Relaxed surfaces of CoAlO3 (R3c)

Miller indices refer to the conventional cell with roughly a = 4.8 Å, c = 13.0 Å. A slab's termination, or an adsorbate's site, needn't be the most stable one. Unless it was free, the lattice is the bulk crystal's, which may come from another functional.

A (01-12) slab (12 Al, 12 Co and 36 O atoms), relaxed in r2SCAN with the first 20 atoms held:
60
Lattice="4.7588 5.1253 0 -4.7588 5.1253 0 0 0 23.0956" pbc="T T F"
O -0.738 3.152 5.78
O -1.644 5.713 5.779
O 3.115 5.713 5.779
O -0.738 8.277 5.781
Co -0.101 4.848 6.205
Co -2.279 7.41 6.204
Co 2.48 7.41 6.204
Co -0.101 9.974 6.204
O 0.932 1.23 6.809
O -3.311 3.793 6.811
O 1.447 3.793 6.811
O 0.932 6.355 6.809
Al 0.041 2.678 7.438
Al -2.421 5.241 7.438
Al 2.339 5.241 7.438
Al 0.041 7.803 7.438
O -1.611 1.881 7.876
O -0.769 4.444 7.876
O 3.99 4.444 7.876
O -1.611 7.007 7.876
O 0.702 2.754 9.194
O -3.083 5.318 9.194
O 1.676 5.318 9.194
O 0.702 7.88 9.194
Co 0.006 4.5 9.593
Co -2.385 7.063 9.593
Co 2.374 7.063 9.593
Co 0.006 9.625 9.593
O -1.445 3.447 10.291
O -0.934 6.01 10.292
O 3.825 6.01 10.292
O -1.445 8.572 10.291
Al 0.006 2.337 10.931
Al -2.385 4.9 10.931
Al 2.374 4.9 10.931
Al 0.006 7.462 10.931
O 0.765 4.084 11.338
O -3.144 6.647 11.339
O 1.614 6.647 11.339
O 0.765 9.209 11.338
O -0.708 2.371 12.641
O -1.672 4.933 12.641
O 3.087 4.933 12.641
O -0.708 7.496 12.641
Co 0.01 4.103 13.113
Co -2.388 6.665 13.112
Co 2.37 6.665 13.112
Co 0.01 9.228 13.113
O 1.437 3.051 13.906
O -3.816 5.614 13.905
O 0.943 5.614 13.904
O 1.436 8.176 13.906
Al -0.132 1.965 14.347
Al -2.247 4.528 14.347
Al 2.512 4.528 14.347
Al -0.132 7.091 14.347
O -0.769 3.635 14.81
O -1.61 6.198 14.809
O 3.148 6.198 14.809
O -0.768 8.761 14.809

A (01-12) slab with H2O added as an adsorbate (12 Al, 12 Co, 2 H and 37 O atoms), relaxed in r2SCAN with the first 20 atoms held:
63
Lattice="4.7588 5.1253 0 -4.7588 5.1253 0 0 0 23.0956" pbc="T T F"
O -0.738 3.152 5.78
O -1.644 5.713 5.779
O 3.115 5.713 5.779
O -0.738 8.277 5.781
Co -0.101 4.848 6.205
Co -2.279 7.41 6.204
Co 2.48 7.41 6.204
Co -0.101 9.974 6.204
O 0.932 1.23 6.809
O -3.311 3.793 6.811
O 1.447 3.793 6.811
O 0.932 6.355 6.809
Al 0.041 2.678 7.438
Al -2.421 5.241 7.438
Al 2.339 5.241 7.438
Al 0.041 7.803 7.438
O -1.611 1.881 7.876
O -0.769 4.444 7.876
O 3.99 4.444 7.876
O -1.611 7.007 7.876
O 0.699 2.753 9.197
O -3.082 5.318 9.192
O 1.678 5.317 9.195
O 0.702 7.881 9.193
Co 0.008 4.497 9.593
Co -2.386 7.067 9.59
Co 2.374 7.064 9.594
Co 0.005 9.628 9.592
O -1.444 3.445 10.299
O -0.932 6.011 10.287
O 3.825 6.013 10.296
O -1.446 8.576 10.291
Al -2.382 4.9 10.922
Al 2.372 4.905 10.933
Al 0.007 7.461 10.927
Al -0.002 2.339 10.955
O 0.767 4.083 11.339
O -3.144 6.647 11.331
O 1.62 6.655 11.342
O 0.764 9.21 11.333
O -1.667 4.946 12.627
O 3.093 4.948 12.638
O -0.722 7.5 12.634
O -0.684 2.365 12.687
Co 0.005 4.101 13.111
Co -2.41 6.678 13.085
Co 2.389 6.679 13.121
Co 0.003 9.236 13.092
O -3.817 5.597 13.848
O 1.444 3.086 13.867
O 0.93 5.63 13.904
O 1.426 8.174 13.892
Al -2.27 4.516 14.291
Al 2.509 4.549 14.336
Al -0.139 7.099 14.328
Al -0.088 1.992 14.513
O -0.791 3.683 14.804
O -1.663 6.229 14.839
O 3.141 6.209 14.822
O -0.774 8.767 14.813
H -2.877 6.706 15.787
O 0.951 1.809 16.15
H 0.665 1.083 16.716

A (01-12) slab with H2O added as an adsorbate (12 Al, 12 Co, 2 H and 37 O atoms), relaxed in r2SCAN with the first 20 atoms held:
63
Lattice="4.7588 5.1253 0 -4.7588 5.1253 0 0 0 23.0956" pbc="T T F"
O -0.738 3.152 5.78
O -1.644 5.713 5.779
O 3.115 5.713 5.779
O -0.738 8.277 5.781
Co -0.101 4.848 6.205
Co -2.279 7.41 6.204
Co 2.48 7.41 6.204
Co -0.101 9.974 6.204
O 0.932 1.23 6.809
O -3.311 3.793 6.811
O 1.447 3.793 6.811
O 0.932 6.355 6.809
Al 0.041 2.678 7.438
Al -2.421 5.241 7.438
Al 2.339 5.241 7.438
Al 0.041 7.803 7.438
O -1.611 1.881 7.876
O -0.769 4.444 7.876
O 3.99 4.444 7.876
O -1.611 7.007 7.876
O 0.705 2.754 9.192
O -3.076 5.312 9.197
O 1.679 5.323 9.194
O 0.702 7.88 9.195
Co 0.008 4.504 9.589
Co -2.386 7.054 9.594
Co 2.378 7.07 9.592
Co 0.011 9.628 9.591
O -1.441 3.451 10.29
O -0.932 6.008 10.298
O 3.827 6.014 10.291
O -1.448 8.575 10.292
Al 0.015 2.343 10.924
Al 2.378 4.899 10.926
Al -0.007 7.469 10.932
Al -2.377 4.896 10.963
O 0.757 4.104 11.328
O -3.147 6.637 11.34
O 1.617 6.649 11.34
O 0.766 9.207 11.33
O -0.729 2.395 12.625
O -0.714 7.491 12.631
O -1.707 4.911 12.691
O 3.101 4.982 12.651
Co -0.038 4.133 13.097
Co -2.37 6.613 13.115
Co 2.346 6.716 13.071
Co 0.022 9.248 13.098
O 1.451 3.047 13.835
O 1.408 8.165 13.84
O -3.839 5.639 13.905
O 0.958 5.628 13.913
Al -0.032 2.025 14.288
Al 2.453 4.476 14.27
Al -0.145 7.133 14.34
Al -2.308 4.522 14.739
O -0.713 3.637 14.787
O -1.595 6.239 14.811
O -0.798 8.825 14.789
O 3.157 6.29 14.889
H 2.696 6.88 15.516
O -2.917 4.002 16.301
H 0.894 9.198 16.423

A (01-12) slab with H2O added as an adsorbate (12 Al, 12 Co, 2 H and 37 O atoms), relaxed in r2SCAN with the first 20 atoms held:
63
Lattice="4.7588 5.1253 0 -4.7588 5.1253 0 0 0 23.0956" pbc="T T F"
O -0.765 3.658 5.779
O -1.614 6.221 5.779
O 3.145 6.221 5.779
O -0.765 8.784 5.779
Al -0.133 1.987 6.239
Al -2.246 4.549 6.239
Al 2.513 4.549 6.239
Al -0.133 7.112 6.239
O 1.438 3.072 6.691
O -3.817 5.635 6.692
O 0.942 5.635 6.692
O 1.438 8.198 6.691
Co 0.011 4.123 7.484
Co -2.39 6.686 7.484
Co 2.369 6.686 7.484
Co 0.011 9.249 7.484
O -0.708 2.388 7.941
O -1.672 4.95 7.941
O 3.087 4.95 7.941
O -0.708 7.513 7.941
O 0.766 4.1 9.252
O -3.146 6.661 9.251
O 1.614 6.663 9.254
O 0.766 9.224 9.253
Al 0.005 2.35 9.654
Al -2.384 4.916 9.656
Al 2.377 4.914 9.656
Al 0.003 7.478 9.657
O -1.445 3.461 10.294
O -0.933 6.022 10.293
O 3.823 6.025 10.296
O -1.445 8.587 10.297
Co 0.006 4.513 10.994
Co -2.379 7.073 10.996
Co 2.37 7.08 10.997
Co 0.008 9.639 10.997
O 0.701 2.766 11.389
O -3.08 5.331 11.395
O 1.675 5.334 11.394
O 0.699 7.895 11.396
O -1.616 1.897 12.719
O -0.771 4.449 12.71
O 3.988 4.463 12.713
O -1.617 7.016 12.723
Al 0.036 2.696 13.133
Al 2.342 5.256 13.145
Al -2.419 5.273 13.156
Al 0.009 7.817 13.154
O 0.915 1.246 13.778
O -3.316 3.809 13.774
O 1.438 3.815 13.755
O 0.931 6.378 13.773
Co -0.1 4.881 14.369
Co -2.329 7.427 14.435
Co 2.468 7.422 14.39
Co -0.102 9.983 14.387
O -0.722 3.166 14.831
O -1.649 5.707 14.823
O 3.104 5.721 14.824
O -0.737 8.295 14.824
H 0.677 2.778 15.93
O 1.616 2.574 16.182
H 2.008 3.388 16.525

A (01-12) slab with NH3 added as an adsorbate (12 Al, 12 Co, 3 H, 1 N and 36 O atoms), relaxed in r2SCAN with the first 20 atoms held:
64
Lattice="4.7588 5.1253 0 -4.7588 5.1253 0 0 0 23.0956" pbc="T T F"
O -0.765 3.658 5.779
O -1.614 6.221 5.779
O 3.145 6.221 5.779
O -0.765 8.784 5.779
Al -0.133 1.987 6.239
Al -2.246 4.549 6.239
Al 2.513 4.549 6.239
Al -0.133 7.112 6.239
O 1.438 3.072 6.691
O -3.817 5.635 6.692
O 0.942 5.635 6.692
O 1.438 8.198 6.691
Co 0.011 4.123 7.484
Co -2.39 6.686 7.484
Co 2.369 6.686 7.484
Co 0.011 9.249 7.484
O -0.708 2.388 7.941
O -1.672 4.95 7.941
O 3.087 4.95 7.941
O -0.708 7.513 7.941
O 0.773 9.222 9.243
O 0.759 4.104 9.258
O -3.144 6.661 9.254
O 1.613 6.662 9.255
Al 0.003 2.348 9.651
Al -2.387 4.913 9.658
Al 2.377 4.914 9.653
Al 0.005 7.48 9.658
O -1.445 3.461 10.301
O -0.932 6.023 10.301
O 3.821 6.026 10.294
O -1.446 8.584 10.285
Co 0.003 4.516 11.005
Co -2.379 7.073 11.001
Co 2.367 7.079 11
Co -0.001 9.633 10.986
O 0.706 2.769 11.382
O -3.075 5.324 11.402
O 1.676 5.327 11.388
O 0.701 7.901 11.402
O -1.615 1.907 12.724
O 4.002 4.455 12.697
O -1.609 7.023 12.722
O -0.754 4.438 12.76
Al 0.052 2.687 13.1
Al 2.392 5.21 13.112
Al -2.431 5.261 13.168
Al 0.009 7.914 13.172
O 0.907 6.386 13.717
O 0.937 1.268 13.76
O -3.304 3.826 13.844
O 1.439 3.802 13.784
Co -0.038 4.922 14.397
Co -2.272 7.428 14.407
Co 2.398 7.363 14.39
Co -0.087 10.068 14.549
O -1.603 5.745 14.826
O 3.014 5.699 14.805
O -0.739 3.094 14.895
O -0.737 8.295 14.866
H -0.28 2.493 15.536
N 0.419 0.495 16.222
H -3.396 5.299 16.436
H 4.571 5.226 16.937

A (01-12) slab with NH3 added as an adsorbate (12 Al, 12 Co, 3 H, 1 N and 36 O atoms), relaxed in r2SCAN with the first 20 atoms held:
64
Lattice="4.7588 5.1253 0 -4.7588 5.1253 0 0 0 23.0956" pbc="T T F"
O -0.765 3.658 5.779
O -1.614 6.221 5.779
O 3.145 6.221 5.779
O -0.765 8.784 5.779
Al -0.133 1.987 6.239
Al -2.246 4.549 6.239
Al 2.513 4.549 6.239
Al -0.133 7.112 6.239
O 1.438 3.072 6.691
O -3.817 5.635 6.692
O 0.942 5.635 6.692
O 1.438 8.198 6.691
Co 0.011 4.123 7.484
Co -2.39 6.686 7.484
Co 2.369 6.686 7.484
Co 0.011 9.249 7.484
O -0.708 2.388 7.941
O -1.672 4.95 7.941
O 3.087 4.95 7.941
O -0.708 7.513 7.941
O -3.147 6.661 9.249
O 0.766 4.1 9.254
O 1.615 6.662 9.254
O 0.767 9.224 9.253
Al 0.006 2.35 9.656
Al -2.383 4.916 9.656
Al 2.377 4.913 9.656
Al 0.003 7.477 9.656
O -1.445 3.461 10.295
O -0.932 6.021 10.29
O 3.824 6.025 10.296
O -1.444 8.586 10.295
Co 0.006 4.513 10.996
Co -2.377 7.072 10.994
Co 2.371 7.079 10.996
Co 0.008 9.64 10.995
O 0.703 2.766 11.395
O -3.081 5.333 11.397
O 1.675 5.333 11.395
O 0.7 7.895 11.394
O -1.614 1.897 12.716
O -0.771 4.453 12.713
O 3.984 4.464 12.71
O -1.619 7.018 12.717
Al 0.037 2.697 13.142
Al 2.339 5.258 13.148
Al 0.005 7.813 13.145
Al -2.414 5.288 13.156
O 0.918 1.252 13.793
O -3.315 3.817 13.765
O 1.435 3.819 13.774
O 0.929 6.378 13.775
Co -0.103 4.876 14.374
Co 2.463 7.432 14.379
Co -0.1 9.986 14.378
Co -2.321 7.44 14.458
O -0.744 3.175 14.827
O -1.651 5.712 14.844
O 3.108 5.729 14.828
O -0.719 8.298 14.823
N 1.774 2.582 16.234
H 0.757 2.684 16.164
H 2.197 3.426 16.606
H -2.732 6.913 16.811

A (01-12) slab (12 Al, 12 Co and 36 O atoms), relaxed in r2SCAN with the first 20 atoms held:
60
Lattice="4.7588 5.1253 0 -4.7588 5.1253 0 0 0 23.0956" pbc="T T F"
O -0.765 3.658 5.779
O -1.614 6.221 5.779
O 3.145 6.221 5.779
O -0.765 8.784 5.779
Al -0.133 1.987 6.239
Al -2.246 4.549 6.239
Al 2.513 4.549 6.239
Al -0.133 7.112 6.239
O 1.438 3.072 6.691
O -3.817 5.635 6.692
O 0.942 5.635 6.692
O 1.438 8.198 6.691
Co 0.011 4.123 7.484
Co -2.39 6.686 7.484
Co 2.369 6.686 7.484
Co 0.011 9.249 7.484
O -0.708 2.388 7.941
O -1.672 4.95 7.941
O 3.087 4.95 7.941
O -0.708 7.513 7.941
O 0.766 4.099 9.253
O -3.146 6.662 9.252
O 1.613 6.662 9.253
O 0.766 9.224 9.253
Al 0.003 2.352 9.656
Al -2.383 4.914 9.656
Al 2.376 4.915 9.656
Al 0.004 7.477 9.656
O -1.445 3.461 10.296
O -0.935 6.024 10.294
O 3.824 6.024 10.295
O -1.445 8.587 10.295
Co 0.007 4.514 10.996
Co -2.387 7.077 10.994
Co 2.372 7.078 10.996
Co 0.007 9.64 10.996
O 0.702 2.769 11.395
O -3.082 5.333 11.395
O 1.677 5.333 11.395
O 0.701 7.894 11.395
O -1.613 1.897 12.711
O -0.767 4.461 12.711
O 3.991 4.461 12.711
O -1.615 7.024 12.711
Al 0.039 2.694 13.153
Al -2.42 5.256 13.153
Al 2.339 5.255 13.153
Al 0.037 7.818 13.153
O 0.931 1.246 13.782
O -3.313 3.807 13.778
O 1.446 3.807 13.778
O 0.931 6.37 13.781
Co -0.101 4.864 14.384
Co -2.281 7.425 14.384
Co 2.478 7.425 14.384
Co -0.101 9.989 14.384
O -0.739 3.167 14.808
O -1.644 5.729 14.81
O 3.114 5.728 14.81
O -0.739 8.291 14.808
